Relaxed structures from a DFT study of one Rh atom on free-standing monolayer 1T-TiS2 with two S vacancies, one in each face and as close as they can be

They can include metastable forms and reference structures, such as a clean host or a free molecule. Learned potentials proposed many of the starting structures, and made any amorphous part.

A slab (RhS30Ti16, net moment 2 μB), relaxed in r2SCAN+rVV10:
47
Lattice="13.645 0 0 -6.8225 11.8169 0 0 0 17" pbc="T T F"
S 4.369 2.522 6.962
S 11.029 2.471 7.05
S -0.843 5.425 7.017
S 9.389 5.419 7.024
S 2.596 5.456 7.038
S -2.552 8.372 7.026
S 0.891 8.391 7.05
S -0.798 11.331 7.039
S 0.825 2.392 7.098
S 7.698 2.465 7.065
S 5.987 5.434 7.073
S 7.656 8.316 7.054
S -4.342 11.334 7.1
S 4.289 8.493 7.194
S 2.68 11.289 7.191
Ti 2.807 1.621 8.272
Ti 0.868 4.481 8.4
Ti -0.843 7.399 8.395
Ti -2.508 10.348 8.41
Ti 6.096 1.489 8.495
Ti 9.41 1.485 8.549
Ti -0.939 1.723 8.463
Ti 7.672 4.422 8.494
Ti 4.329 4.534 8.495
Ti 11.033 4.488 8.458
Ti 9.411 7.309 8.47
Ti 2.543 7.37 8.467
Ti 5.994 7.409 8.546
Ti -5.803 10.143 8.473
Ti 0.831 10.346 8.47
Ti 4.147 10.279 8.777
Rh 6.262 11.498 9.712
S 4.214 0.529 9.804
S 2.564 3.392 9.796
S 7.633 0.48 9.93
S -0.825 3.5 9.897
S 5.984 3.458 9.892
S 9.39 3.516 9.903
S -2.533 6.42 9.871
S 0.837 6.397 9.855
S 4.229 6.38 9.923
S 7.73 6.381 9.901
S -4.207 9.358 9.903
S -0.868 9.359 9.858
S 10.984 0.631 10.031
S 6.034 9.202 10.028
S 2.486 9.317 10.039

A slab (RhS30Ti16, net moment 1 μB), relaxed in r2SCAN+rVV10:
47
Lattice="13.645 0 0 -6.8225 11.8169 0 0 0 17" pbc="T T F"
S -3.911 11.384 6.69
S 7.641 8.111 6.937
S 4.349 2.458 7.149
S 5.951 5.212 7.113
S -2.499 8.302 7.134
S 0.633 2.4 7.199
S 9.366 5.23 7.201
S -0.904 5.381 7.222
S 2.535 5.425 7.211
S -0.749 11.339 7.237
S 7.645 2.371 7.344
S 0.893 8.391 7.279
S 11.015 2.382 7.37
S 2.544 11.366 7.406
S 4.375 8.573 7.501
Ti -5.35 10.104 7.85
Ti 2.469 1.406 8.286
Ti 5.976 7.024 8.388
Ti 9.411 7.244 8.474
Ti 4.166 4.282 8.633
Ti 0.847 4.469 8.566
Ti -0.847 7.355 8.605
Ti -2.4 10.297 8.553
S 6.374 11.11 8.639
Ti 5.918 1.452 8.739
Ti 7.689 4.297 8.716
Ti 11.042 4.477 8.703
Ti 2.571 7.386 8.663
Ti 12.627 1.679 8.806
Ti 0.745 10.324 8.773
Ti 9.267 1.504 8.914
Ti 3.956 10.477 8.908
S -4.35 9.313 9.784
Rh -5.314 11.78 9.763
S 2.478 3.318 9.921
S 7.611 6.45 9.94
S 4.001 0.41 9.997
S 4.326 6.344 9.962
S -2.59 6.431 10.037
S 0.862 6.36 10.037
S 5.884 3.412 10.095
S -0.924 9.273 10.098
S 7.527 0.475 10.223
S -0.839 3.493 10.158
S 9.336 3.532 10.206
S 2.508 9.301 10.236
S 11.013 0.579 10.31

A slab (RhS30Ti16, net moment 1 μB), relaxed in r2SCAN+rVV10:
47
Lattice="13.645 0 0 -6.8225 11.8169 0 0 0 17" pbc="T T F"
S 1.029 2.671 6.68
S -4.182 11.321 6.73
S 7.685 8.145 6.808
S 4.366 2.507 6.917
S 5.974 5.265 6.937
S -2.496 8.276 6.942
S 9.399 5.238 7.036
S -0.917 5.35 7.042
S 2.604 5.473 7.016
S -0.795 11.336 6.979
S 7.678 2.406 7.112
S 0.886 8.372 7.054
S 2.54 11.352 7.224
S 11.119 2.276 7.357
S 4.387 8.594 7.351
Rh 0.402 0.681 7.642
Ti -5.546 10.016 8.007
Ti 2.647 1.558 8.165
Ti 6.022 7.077 8.239
Ti 0.893 4.365 8.285
Ti -4.163 7.219 8.347
Ti -2.447 10.284 8.307
Ti -0.815 7.338 8.411
Ti 5.925 1.446 8.482
Ti 7.716 4.324 8.524
Ti 4.267 4.384 8.475
Ti -2.563 4.455 8.549
Ti 2.533 7.357 8.468
Ti 0.707 10.317 8.522
Ti 9.185 1.503 8.713
Ti 3.883 10.424 8.776
Ti 12.383 1.555 9.103
S 6.313 10.939 9.133
S 4.1 0.462 9.71
S 2.521 3.344 9.745
S -4.271 9.308 9.704
S 0.886 6.371 9.816
S 4.346 6.377 9.798
S 7.639 6.447 9.788
S 5.91 3.417 9.89
S -2.544 6.42 9.887
S -0.953 9.291 9.864
S 7.464 0.453 9.997
S 9.316 3.526 10.028
S -0.753 3.562 10.019
S 2.415 9.281 10.052
S 10.686 0.488 10.32

A slab (RhS30Ti16, net moment 3 μB), relaxed in r2SCAN+rVV10:
47
Lattice="13.645 0 0 -6.8225 11.8169 0 0 0 17" pbc="T T F"
S 4.345 2.509 6.964
S 11.008 2.458 7.048
S -0.865 5.415 7.024
S 2.572 5.444 7.043
S 9.361 5.404 7.021
S -2.57 8.361 7.029
S -0.822 11.319 7.045
S 0.803 2.382 7.102
S 7.675 2.452 7.065
S 5.962 5.422 7.07
S 7.632 8.305 7.05
S 0.867 8.379 7.057
S -4.361 11.322 7.106
S 4.266 8.479 7.191
S 2.654 11.276 7.191
Ti 2.785 1.609 8.278
Ti 0.848 4.464 8.41
Ti -0.861 7.385 8.408
Ti -2.533 10.331 8.417
Ti 6.074 1.478 8.497
Ti 9.393 1.478 8.546
Ti -0.967 1.719 8.469
Ti 7.656 4.414 8.487
Ti 4.312 4.523 8.493
Ti 11.015 4.491 8.461
Ti 9.399 7.294 8.469
Ti 2.529 7.358 8.467
Ti 5.978 7.398 8.545
Ti -5.821 10.123 8.474
Ti 0.811 10.337 8.47
Ti 4.131 10.267 8.77
Rh 6.236 11.481 9.705
S 4.197 0.52 9.805
S 2.547 3.382 9.8
S 7.617 0.47 9.928
S 5.965 3.448 9.89
S -0.842 3.492 9.904
S 9.367 3.503 9.9
S -2.545 6.414 9.88
S 0.826 6.386 9.86
S 4.212 6.368 9.923
S 7.711 6.367 9.898
S -4.223 9.347 9.908
S -0.884 9.349 9.863
S 10.964 0.622 10.029
S 6.016 9.187 10.028
S 2.472 9.308 10.036

A slab (RhS30Ti16, net moment 0.9 μB), relaxed in r2SCAN+rVV10:
47
Lattice="13.645 0 0 -6.8225 11.8169 0 0 0 17" pbc="T T F"
S 4.315 2.493 6.967
S 0.772 2.618 6.975
S -4.169 11.178 6.972
S 7.672 2.453 7.136
S 11.013 2.457 7.089
S -0.919 5.439 7.102
S 2.577 5.433 7.078
S 5.962 5.416 7.139
S 9.333 5.388 7.116
S -2.574 8.301 7.1
S 7.632 8.31 7.092
S 0.825 8.356 7.11
S -0.827 11.334 7.073
S 4.243 8.42 7.198
S 2.593 11.284 7.194
Rh 0.563 0.325 7.296
Ti 2.656 1.533 8.235
Ti 5.976 1.465 8.532
Ti 12.61 1.687 8.526
Ti 0.81 4.407 8.458
Ti 4.258 4.444 8.534
Ti 11.034 4.513 8.528
Ti 2.478 7.281 8.506
Ti 9.42 7.307 8.536
Ti -0.867 7.388 8.514
Ti 7.762 10.079 8.53
Ti -2.602 10.322 8.457
Ti 0.718 10.325 8.502
Ti 9.323 1.475 8.58
Ti 7.651 4.418 8.588
Ti 5.943 7.339 8.588
Ti 4.008 10.195 8.719
S 4.138 0.526 9.813
S 2.524 3.325 9.812
S 11.152 0.482 9.892
S 5.924 3.425 9.942
S 0.829 6.384 9.932
S -0.882 9.351 9.936
S 5.99 9.421 9.896
S 7.615 0.483 9.953
S 9.359 3.443 9.969
S -0.844 3.501 9.951
S -2.569 6.4 9.979
S 4.22 6.36 9.955
S 7.656 6.387 9.974
S -4.215 9.343 9.953
S 2.449 9.296 10.033

A slab (RhS30Ti16, net moment 1 μB), relaxed in r2SCAN+rVV10:
47
Lattice="13.645 0 0 -6.8225 11.8169 0 0 0 17" pbc="T T F"
S 4.309 2.484 6.835
S 10.979 2.553 6.831
S 9.318 5.428 6.822
S 7.66 2.474 6.873
S -0.875 5.435 6.873
S 2.546 5.381 6.85
S 5.936 5.446 6.876
S -2.559 8.415 6.903
S 0.816 8.382 6.88
S 4.225 8.424 6.912
S 7.698 8.374 6.871
S -4.311 11.308 6.868
S -0.894 11.328 6.897
S 2.548 11.3 6.932
S 0.748 2.25 7.04
Ti 2.724 1.508 8.177
Ti 9.4 7.349 8.246
Ti -0.89 7.396 8.249
Ti 5.969 1.476 8.291
Ti 9.259 1.488 8.305
Ti 12.511 1.912 8.316
Ti 0.866 4.486 8.292
Ti 4.278 4.488 8.332
Ti 7.632 4.454 8.328
Ti 10.969 4.598 8.268
Ti 2.47 7.298 8.266
Ti 5.961 7.402 8.282
Ti 0.711 10.337 8.295
Ti -5.675 10.142 8.383
Ti 3.948 10.173 8.439
Ti -2.566 10.362 8.417
S 6.008 9.551 9.533
S 11.216 0.479 9.555
S 7.671 0.497 9.734
S 2.527 3.394 9.666
S 5.947 3.49 9.711
S 9.328 3.474 9.695
S -2.565 6.415 9.725
S 0.813 6.386 9.719
S 4.247 6.419 9.705
S 7.618 6.408 9.695
S 4.335 0.666 9.78
S -0.94 3.582 9.768
S -0.87 9.331 9.763
S 2.434 9.289 9.806
S -4.247 9.111 9.874
Rh -4.356 11.337 10.178

A slab (RhS30Ti16, net moment 1 μB), relaxed in r2SCAN+rVV10:
47
Lattice="13.645 0 0 -6.8225 11.8169 0 0 0 17" pbc="T T F"
S -3.99 11.352 6.809
S 7.67 8.236 6.867
S -2.448 8.277 6.971
S -0.691 11.381 7.031
S 7.675 2.528 7.147
S 4.343 2.552 7.081
S 9.352 5.365 7.068
S 0.906 8.347 7.115
S 10.971 2.487 7.217
S -0.795 5.289 7.188
S 2.518 5.345 7.223
S 5.934 5.477 7.175
S 4.241 8.498 7.244
S 2.651 11.349 7.247
S 0.675 1.937 7.66
Ti -5.56 10.171 8.051
Ti -2.393 10.293 8.31
Ti 2.866 1.44 8.416
Ti -4.19 7.319 8.401
Ti 6.056 1.5 8.546
Ti 2.56 7.326 8.516
Ti -0.838 7.36 8.463
Ti 6.027 7.458 8.516
Ti 0.796 10.323 8.521
Ti 7.655 4.481 8.583
Ti 10.977 4.564 8.597
Ti 9.215 1.518 8.669
Ti 0.835 4.428 8.717
Ti 4.301 4.466 8.668
Ti 4.014 10.299 8.823
Ti 12.315 1.794 8.872
Rh 0.431 0.116 9.22
S -4.198 9.427 9.709
S 6.182 9.76 9.696
S 4.273 0.402 9.882
S -2.563 6.51 9.943
S 7.704 6.528 9.912
S -0.857 9.314 9.887
S 7.579 0.446 10.024
S 2.612 3.318 9.951
S 5.985 3.458 10.003
S 9.294 3.542 10.033
S 0.861 6.382 9.999
S 4.321 6.467 9.963
S 2.465 9.274 10.084
S 10.907 0.505 10.172
S -0.951 3.601 10.191
